Relaxed structures from a DFT study of SiHMe3 adsorbed on bare Cu(111)

They can include metastable forms and reference structures, such as a clean host or a free molecule. Learned potentials proposed many of the starting structures, and made any amorphous part.

A slab (C3Cu64H10Si), relaxed in r2SCAN+rVV10 with the first 32 atoms held:
78
Lattice="10.07 0 0 -5.035 8.7209 0 0 0 27" pbc="T T F"
Cu 0 1.454 5
Cu 2.518 1.454 5
Cu 5.035 1.454 5
Cu 7.553 1.454 5
Cu -1.259 3.634 5
Cu 1.259 3.634 5
Cu 3.776 3.634 5
Cu 6.294 3.634 5
Cu -2.518 5.814 5
Cu 0 5.814 5
Cu 2.518 5.814 5
Cu 5.035 5.814 5
Cu -3.776 7.994 5
Cu -1.259 7.994 5
Cu 1.259 7.994 5
Cu 3.776 7.994 5
Cu 1.259 0.727 7.056
Cu 3.776 0.727 7.056
Cu 6.294 0.727 7.056
Cu 8.811 0.727 7.056
Cu 0 2.907 7.056
Cu 2.518 2.907 7.056
Cu 5.035 2.907 7.056
Cu 7.553 2.907 7.056
Cu -1.259 5.087 7.056
Cu 1.259 5.087 7.056
Cu 3.776 5.087 7.056
Cu 6.294 5.087 7.056
Cu -2.518 7.267 7.056
Cu 0 7.267 7.056
Cu 2.518 7.267 7.056
Cu 5.035 7.267 7.056
Cu 2.481 0.021 9.096
Cu 4.997 0.026 9.106
Cu 7.516 0.021 9.095
Cu 10.034 0.022 9.097
Cu 1.22 2.204 9.091
Cu 3.748 2.196 9.114
Cu 6.247 2.196 9.114
Cu 8.776 2.204 9.091
Cu -0.038 4.381 9.094
Cu 2.479 4.381 9.092
Cu 4.998 4.383 9.095
Cu 7.518 4.383 9.095
Cu -1.295 6.559 9.095
Cu 1.221 6.559 9.094
Cu 3.739 6.561 9.098
Cu 6.256 6.561 9.101
Cu -0.047 1.482 11.132
Cu 2.448 1.479 11.112
Cu 7.527 1.48 11.111
Cu -1.303 3.662 11.127
Cu 1.21 3.662 11.125
Cu 3.725 3.676 11.118
Cu 6.251 3.675 11.116
Cu -2.565 5.84 11.135
Cu -0.046 5.838 11.128
Cu 2.472 5.839 11.133
Cu 4.987 5.844 11.135
Cu -3.827 8.02 11.135
Cu -1.32 8.004 11.113
Cu 1.227 8.002 11.113
Cu 3.734 8.019 11.132
Cu 4.99 1.48 11.186
H 4.952 0.992 12.798
H 3.441 3.441 13.971
H 6.51 3.435 13.95
H 7.414 1.941 14.212
Si 4.973 1.513 14.256
H 2.535 1.953 14.252
C 3.428 2.51 14.545
C 6.528 2.501 14.52
H -0.942 8.036 14.968
H 0.823 8.035 14.957
C -0.058 8.631 15.207
H 3.336 2.768 15.604
H 6.637 2.755 15.579
H 4.984 0.092 16.285

A slab (C3Cu64H10Si), relaxed in r2SCAN+rVV10 with the first 32 atoms held:
78
Lattice="10.07 0 0 -5.035 8.7209 0 0 0 27" pbc="T T F"
Cu 0 1.454 5
Cu 2.518 1.454 5
Cu 5.035 1.454 5
Cu 7.553 1.454 5
Cu -1.259 3.634 5
Cu 1.259 3.634 5
Cu 3.776 3.634 5
Cu 6.294 3.634 5
Cu -2.518 5.814 5
Cu 0 5.814 5
Cu 2.518 5.814 5
Cu 5.035 5.814 5
Cu -3.776 7.994 5
Cu -1.259 7.994 5
Cu 1.259 7.994 5
Cu 3.776 7.994 5
Cu 1.259 0.727 7.056
Cu 3.776 0.727 7.056
Cu 6.294 0.727 7.056
Cu 8.811 0.727 7.056
Cu 0 2.907 7.056
Cu 2.518 2.907 7.056
Cu 5.035 2.907 7.056
Cu 7.553 2.907 7.056
Cu -1.259 5.087 7.056
Cu 1.259 5.087 7.056
Cu 3.776 5.087 7.056
Cu 6.294 5.087 7.056
Cu -2.518 7.267 7.056
Cu 0 7.267 7.056
Cu 2.518 7.267 7.056
Cu 5.035 7.267 7.056
Cu 2.478 0.022 9.093
Cu 4.998 0.023 9.094
Cu 7.518 0.024 9.093
Cu 10.032 0.021 9.094
Cu 1.221 2.199 9.092
Cu 3.739 2.202 9.098
Cu 6.257 2.201 9.1
Cu 8.775 2.2 9.095
Cu -0.038 4.388 9.107
Cu 2.481 4.383 9.095
Cu 4.999 4.383 9.097
Cu 7.517 4.382 9.097
Cu -1.288 6.557 9.113
Cu 1.211 6.556 9.116
Cu 3.741 6.564 9.092
Cu 6.254 6.565 9.091
Cu -0.046 1.479 11.129
Cu 2.471 1.481 11.132
Cu 4.988 1.486 11.132
Cu 7.505 1.48 11.136
Cu -1.318 3.645 11.115
Cu 1.228 3.643 11.112
Cu 3.734 3.66 11.131
Cu 6.243 3.661 11.134
Cu -2.588 5.842 11.111
Cu 2.489 5.841 11.116
Cu 4.987 5.843 11.132
Cu -3.826 8.024 11.125
Cu -1.31 8.04 11.116
Cu 1.217 8.036 11.115
Cu 3.732 8.024 11.128
Cu -0.046 5.842 11.189
H -0.263 5.42 12.81
H -0.677 8.278 13.937
H 2.126 7.018 13.978
H -2.114 7.293 14.23
H 2.335 5.288 14.267
Si -0.065 5.9 14.268
C -1.072 7.444 14.525
C 1.754 6.168 14.556
H -0.174 3.539 14.995
H -1.782 4.267 14.97
C -0.736 4.447 15.224
H 1.946 6.368 15.615
H -1.056 7.737 15.579
H -0.673 4.623 16.302

A slab (C3Cu64H10Si), relaxed in r2SCAN+rVV10 with the first 32 atoms held:
78
Lattice="10.07 0 0 -5.035 8.7209 0 0 0 27" pbc="T T F"
Cu 0 1.454 5
Cu 2.518 1.454 5
Cu 5.035 1.454 5
Cu 7.553 1.454 5
Cu -1.259 3.634 5
Cu 1.259 3.634 5
Cu 3.776 3.634 5
Cu 6.294 3.634 5
Cu -2.518 5.814 5
Cu 0 5.814 5
Cu 2.518 5.814 5
Cu 5.035 5.814 5
Cu -3.776 7.994 5
Cu -1.259 7.994 5
Cu 1.259 7.994 5
Cu 3.776 7.994 5
Cu 1.259 0.727 7.056
Cu 3.776 0.727 7.056
Cu 6.294 0.727 7.056
Cu 8.811 0.727 7.056
Cu 0 2.907 7.056
Cu 2.518 2.907 7.056
Cu 5.035 2.907 7.056
Cu 7.553 2.907 7.056
Cu -1.259 5.087 7.056
Cu 1.259 5.087 7.056
Cu 3.776 5.087 7.056
Cu 6.294 5.087 7.056
Cu -2.518 7.267 7.056
Cu 0 7.267 7.056
Cu 2.518 7.267 7.056
Cu 5.035 7.267 7.056
Cu 2.479 0.022 9.092
Cu 4.998 0.023 9.094
Cu 7.518 0.024 9.094
Cu 10.032 0.022 9.094
Cu 1.221 2.199 9.093
Cu 3.74 2.202 9.098
Cu 6.256 2.202 9.1
Cu 8.775 2.2 9.095
Cu -0.038 4.388 9.107
Cu 2.481 4.382 9.095
Cu 4.999 4.383 9.097
Cu 7.516 4.382 9.097
Cu -1.287 6.557 9.113
Cu 1.212 6.557 9.114
Cu 3.741 6.565 9.091
Cu 6.255 6.565 9.091
Cu -0.046 1.479 11.128
Cu 2.472 1.481 11.132
Cu 4.988 1.485 11.134
Cu 7.505 1.481 11.135
Cu -1.319 3.645 11.114
Cu 1.227 3.644 11.113
Cu 3.734 3.66 11.132
Cu 6.243 3.661 11.135
Cu -2.587 5.841 11.111
Cu 2.491 5.841 11.112
Cu 4.988 5.843 11.132
Cu -3.825 8.024 11.124
Cu -1.31 8.039 11.116
Cu 1.217 8.037 11.114
Cu 3.732 8.024 11.127
Cu -0.045 5.842 11.188
H -0.136 5.401 12.813
H 1.791 7.579 13.943
H -1.224 8.092 13.921
H 2.438 5.959 14.21
H -2.371 6.786 14.234
Si -0.041 5.941 14.259
C 1.657 6.659 14.518
C -1.396 7.191 14.517
H 0.454 3.638 15.012
H -1.286 3.94 15.005
C -0.315 4.38 15.241
H 1.811 6.895 15.576
H -1.443 7.487 15.569
H -0.285 4.58 16.316

A slab (C3Cu64H10Si), relaxed in r2SCAN+rVV10 with the first 32 atoms held:
78
Lattice="10.07 0 0 -5.035 8.7209 0 0 0 27" pbc="T T F"
Cu 0 1.454 5
Cu 2.518 1.454 5
Cu 5.035 1.454 5
Cu 7.553 1.454 5
Cu -1.259 3.634 5
Cu 1.259 3.634 5
Cu 3.776 3.634 5
Cu 6.294 3.634 5
Cu -2.518 5.814 5
Cu 0 5.814 5
Cu 2.518 5.814 5
Cu 5.035 5.814 5
Cu -3.776 7.994 5
Cu -1.259 7.994 5
Cu 1.259 7.994 5
Cu 3.776 7.994 5
Cu 1.259 0.727 7.056
Cu 3.776 0.727 7.056
Cu 6.294 0.727 7.056
Cu 8.811 0.727 7.056
Cu 0 2.907 7.056
Cu 2.518 2.907 7.056
Cu 5.035 2.907 7.056
Cu 7.553 2.907 7.056
Cu -1.259 5.087 7.056
Cu 1.259 5.087 7.056
Cu 3.776 5.087 7.056
Cu 6.294 5.087 7.056
Cu -2.518 7.267 7.056
Cu 0 7.267 7.056
Cu 2.518 7.267 7.056
Cu 5.035 7.267 7.056
Cu 2.479 0.022 9.092
Cu 4.998 0.023 9.094
Cu 7.518 0.024 9.093
Cu 10.032 0.022 9.094
Cu 1.221 2.199 9.093
Cu 3.739 2.202 9.098
Cu 6.257 2.202 9.1
Cu 8.775 2.2 9.095
Cu -0.038 4.388 9.107
Cu 2.482 4.383 9.095
Cu 4.999 4.383 9.097
Cu 7.517 4.382 9.097
Cu -1.287 6.558 9.113
Cu 1.211 6.557 9.115
Cu 3.741 6.565 9.092
Cu 6.255 6.565 9.091
Cu -0.046 1.479 11.129
Cu 2.472 1.481 11.132
Cu 4.989 1.486 11.133
Cu 7.506 1.481 11.136
Cu -1.318 3.646 11.115
Cu 1.228 3.644 11.112
Cu 3.735 3.66 11.131
Cu 6.243 3.661 11.135
Cu -2.587 5.842 11.111
Cu 2.49 5.841 11.114
Cu 4.988 5.843 11.132
Cu -3.825 8.024 11.125
Cu -1.31 8.04 11.116
Cu 1.218 8.037 11.115
Cu 3.732 8.024 11.127
Cu -0.045 5.843 11.188
H -0.217 5.414 12.81
H -0.891 8.225 13.934
H 2.017 7.247 13.963
H 2.397 5.545 14.238
H -2.225 7.108 14.239
Si -0.051 5.917 14.264
C 1.735 6.362 14.538
C -1.2 7.358 14.525
H 0.076 3.558 14.992
H -1.595 4.126 14.983
C -0.569 4.407 15.227
H 1.915 6.573 15.597
H -1.205 7.654 15.579
H -0.513 4.59 16.304

A slab (C3Cu64H10Si), relaxed in r2SCAN+rVV10 with the first 32 atoms held:
78
Lattice="10.07 0 0 -5.035 8.7209 0 0 0 27" pbc="T T F"
Cu 0 1.454 5
Cu 2.518 1.454 5
Cu 5.035 1.454 5
Cu 7.553 1.454 5
Cu -1.259 3.634 5
Cu 1.259 3.634 5
Cu 3.776 3.634 5
Cu 6.294 3.634 5
Cu -2.518 5.814 5
Cu 0 5.814 5
Cu 2.518 5.814 5
Cu 5.035 5.814 5
Cu -3.776 7.994 5
Cu -1.259 7.994 5
Cu 1.259 7.994 5
Cu 3.776 7.994 5
Cu 1.259 0.727 7.056
Cu 3.776 0.727 7.056
Cu 6.294 0.727 7.056
Cu 8.811 0.727 7.056
Cu 0 2.907 7.056
Cu 2.518 2.907 7.056
Cu 5.035 2.907 7.056
Cu 7.553 2.907 7.056
Cu -1.259 5.087 7.056
Cu 1.259 5.087 7.056
Cu 3.776 5.087 7.056
Cu 6.294 5.087 7.056
Cu -2.518 7.267 7.056
Cu 0 7.267 7.056
Cu 2.518 7.267 7.056
Cu 5.035 7.267 7.056
Cu 2.48 0.022 9.099
Cu 4.998 0.022 9.098
Cu 7.515 0.022 9.096
Cu 10.031 0.022 9.096
Cu 1.22 2.203 9.096
Cu 3.739 2.203 9.097
Cu 6.257 2.201 9.096
Cu 8.773 2.202 9.096
Cu -0.037 4.381 9.096
Cu 2.48 4.382 9.098
Cu 4.997 4.381 9.097
Cu 7.515 4.381 9.098
Cu -1.296 6.562 9.099
Cu 1.222 6.562 9.096
Cu 3.738 6.563 9.096
Cu 6.256 6.562 9.099
Cu -0.049 1.484 11.126
Cu 2.469 1.486 11.123
Cu 4.988 1.484 11.127
Cu 7.505 1.481 11.127
Cu -1.304 3.659 11.127
Cu 1.211 3.662 11.13
Cu 3.728 3.662 11.131
Cu 6.244 3.659 11.126
Cu -2.565 5.839 11.125
Cu -0.044 5.839 11.124
Cu 2.47 5.841 11.13
Cu 4.983 5.84 11.123
Cu -3.827 8.023 11.124
Cu -1.305 8.023 11.126
Cu 1.214 8.021 11.127
Cu 3.725 8.021 11.126
H -2.71 5.55 13.482
H -4.226 8.24 13.508
H -1.139 8.231 13.489
C -2.689 5.559 14.582
C -4.204 8.223 14.608
C -1.14 8.205 14.589
H 0.806 0.541 14.946
H 3.941 0.52 14.933
H -1.801 5.004 14.891
H 6.499 5.011 14.922
H -0.222 7.7 14.898
H 4.947 7.733 14.94
Si -2.673 7.325 15.201
H -2.663 7.315 16.693

A slab (C3Cu64H10Si), relaxed in rev-vdW-DF2 with the first 32 atoms held:
78
Lattice="10.204 0 0 -5.102 8.8369 0 0 0 27.3591" pbc="T T F"
Cu 0 1.473 5.066
Cu 2.551 1.473 5.066
Cu 5.102 1.473 5.066
Cu 7.653 1.473 5.066
Cu -1.276 3.682 5.066
Cu 1.276 3.682 5.066
Cu 3.826 3.682 5.066
Cu 6.378 3.682 5.066
Cu -2.551 5.891 5.066
Cu 0 5.891 5.066
Cu 2.551 5.891 5.066
Cu 5.102 5.891 5.066
Cu -3.826 8.1 5.066
Cu -1.276 8.1 5.066
Cu 1.276 8.1 5.066
Cu 3.826 8.1 5.066
Cu 1.276 0.737 7.15
Cu 3.826 0.737 7.15
Cu 6.378 0.737 7.15
Cu 8.928 0.737 7.15
Cu 0 2.946 7.15
Cu 2.551 2.946 7.15
Cu 5.102 2.946 7.15
Cu 7.653 2.946 7.15
Cu -1.276 5.155 7.15
Cu 1.276 5.155 7.15
Cu 3.826 5.155 7.15
Cu 6.378 5.155 7.15
Cu -2.551 7.364 7.15
Cu 0 7.364 7.15
Cu 2.552 7.364 7.15
Cu 5.102 7.364 7.15
Cu 2.517 0.019 9.214
Cu 5.067 0.027 9.227
Cu 7.62 0.019 9.213
Cu 10.171 0.02 9.216
Cu 1.24 2.231 9.21
Cu 3.801 2.224 9.23
Cu 6.335 2.225 9.23
Cu 8.897 2.231 9.21
Cu -0.034 4.438 9.214
Cu 2.515 4.439 9.21
Cu 5.068 4.439 9.213
Cu 7.622 4.44 9.212
Cu -1.309 6.644 9.212
Cu 1.241 6.644 9.211
Cu 3.793 6.647 9.217
Cu 6.343 6.647 9.219
Cu -0.041 1.498 11.281
Cu 2.49 1.495 11.26
Cu 5.063 1.497 11.329
Cu 7.632 1.496 11.259
Cu -1.314 3.707 11.277
Cu 1.233 3.707 11.275
Cu 3.78 3.723 11.262
Cu 6.342 3.722 11.26
Cu -2.592 5.915 11.283
Cu -0.04 5.913 11.278
Cu 2.51 5.914 11.282
Cu 5.06 5.919 11.283
Cu -3.871 8.124 11.283
Cu -1.328 8.11 11.261
Cu 1.247 8.108 11.261
Cu 3.789 8.123 11.281
H 5.07 1.252 13.043
H 6.501 3.612 14.334
H 3.4 3.435 14.354
Si 5.062 1.593 14.551
H 2.588 1.872 14.6
H 7.489 2.153 14.576
C 3.453 2.481 14.903
C 6.563 2.661 14.885
H -0.792 8.123 15.095
H 0.984 8.228 15.083
C 0.064 8.753 15.38
H 3.358 2.7 15.979
H 6.641 2.893 15.959
H 5.168 0.017 16.477

A slab (C3Cu64H10Si), relaxed in vdW-DF2 with the first 32 atoms held:
78
Lattice="10.6168 0 0 -5.3084 9.1944 0 0 0 28.4661" pbc="T T F"
Cu 0 1.533 5.271
Cu 2.655 1.533 5.271
Cu 5.308 1.533 5.271
Cu 7.963 1.533 5.271
Cu -1.327 3.831 5.271
Cu 1.327 3.831 5.271
Cu 3.981 3.831 5.271
Cu 6.636 3.831 5.271
Cu -2.655 6.13 5.271
Cu 0 6.13 5.271
Cu 2.655 6.13 5.271
Cu 5.308 6.13 5.271
Cu -3.981 8.428 5.271
Cu -1.327 8.428 5.271
Cu 1.327 8.428 5.271
Cu 3.981 8.428 5.271
Cu 1.327 0.766 7.439
Cu 3.981 0.766 7.439
Cu 6.636 0.766 7.439
Cu 9.289 0.766 7.439
Cu 0 3.065 7.439
Cu 2.655 3.065 7.439
Cu 5.308 3.065 7.439
Cu 7.963 3.065 7.439
Cu -1.327 5.363 7.439
Cu 1.327 5.363 7.439
Cu 3.981 5.363 7.439
Cu 6.636 5.363 7.439
Cu -2.655 7.662 7.439
Cu 0 7.662 7.439
Cu 2.655 7.662 7.439
Cu 5.308 7.662 7.439
Cu 2.629 0.013 9.582
Cu 5.283 0.025 9.605
Cu 7.94 0.013 9.582
Cu 10.592 0.014 9.588
Cu 1.3 2.316 9.58
Cu 3.965 2.308 9.604
Cu 6.602 2.308 9.605
Cu 9.269 2.315 9.58
Cu -0.025 4.612 9.588
Cu 2.626 4.612 9.58
Cu 5.284 4.613 9.582
Cu 7.943 4.613 9.581
Cu -1.351 6.905 9.581
Cu 1.302 6.906 9.58
Cu 3.957 6.91 9.589
Cu 6.611 6.91 9.59
Cu -0.025 1.548 11.748
Cu 2.604 1.543 11.719
Cu 7.962 1.545 11.719
Cu -1.349 3.846 11.744
Cu 1.3 3.847 11.742
Cu 3.947 3.869 11.719
Cu 6.62 3.867 11.719
Cu -2.678 6.144 11.747
Cu -0.024 6.142 11.744
Cu 2.628 6.144 11.748
Cu 5.282 6.148 11.748
Cu -4.01 8.442 11.748
Cu -1.365 8.425 11.72
Cu 1.317 8.423 11.719
Cu 3.96 8.441 11.747
Cu 5.285 1.547 11.795
H 5.279 1.549 13.671
Si 5.269 1.571 15.19
H 2.781 1.765 15.31
H 3.533 3.363 15.314
H 6.673 3.633 15.307
H 7.685 2.186 15.355
H -0.72 8.37 15.373
H 1.04 8.52 15.361
C 3.623 2.343 15.7
C 6.748 2.621 15.715
C 0.118 8.967 15.743
H 3.528 2.386 16.789
H 6.809 2.7 16.804
H 0.131 8.89 16.835
